Relaxed structures: Fm-3m Ag(110) on P21/m TiS3(001)

3 cells of Ag(110) on 2 of TiS3(001), with [1-1-2] along [100]; the film is strained by −0.2% and −3.8% in the plane and +2.3% along its normal. The learned potential PET-MAD placed the film on the substrate, for up to three pairs of terminations. DFT then relaxed up to 6 Å on each side of the interface, with the rest of the substrate held and the rest of the film rigid, and the same atoms of each slab alone.

The strained slab of Fm-3m Ag(110) alone (Ag24), relaxed in r2SCAN+rVV10:
24
Lattice="0 4.9879 0 -6.8057 0 0 0 0 24" pbc="T T F"
Ag -0.086 0.183 6.901
Ag -2.356 1.845 6.901
Ag -4.625 3.507 6.902
Ag -4.622 1.014 8.284
Ag -0.085 2.677 8.284
Ag -2.355 4.339 8.282
Ag -0.086 0.183 9.801
Ag -2.354 1.847 9.802
Ag -4.622 3.508 9.803
Ag -4.623 1.014 11.261
Ag -0.086 2.678 11.261
Ag -2.354 4.342 11.262
Ag -0.086 0.184 12.742
Ag -2.354 1.847 12.742
Ag -4.623 3.509 12.742
Ag -4.624 1.014 14.204
Ag -0.086 2.676 14.204
Ag -2.355 4.339 14.204
Ag -0.086 0.181 15.718
Ag -2.354 1.843 15.718
Ag -4.623 3.506 15.718
Ag -4.625 1.011 17.099
Ag -0.088 2.674 17.099
Ag -2.357 4.336 17.099
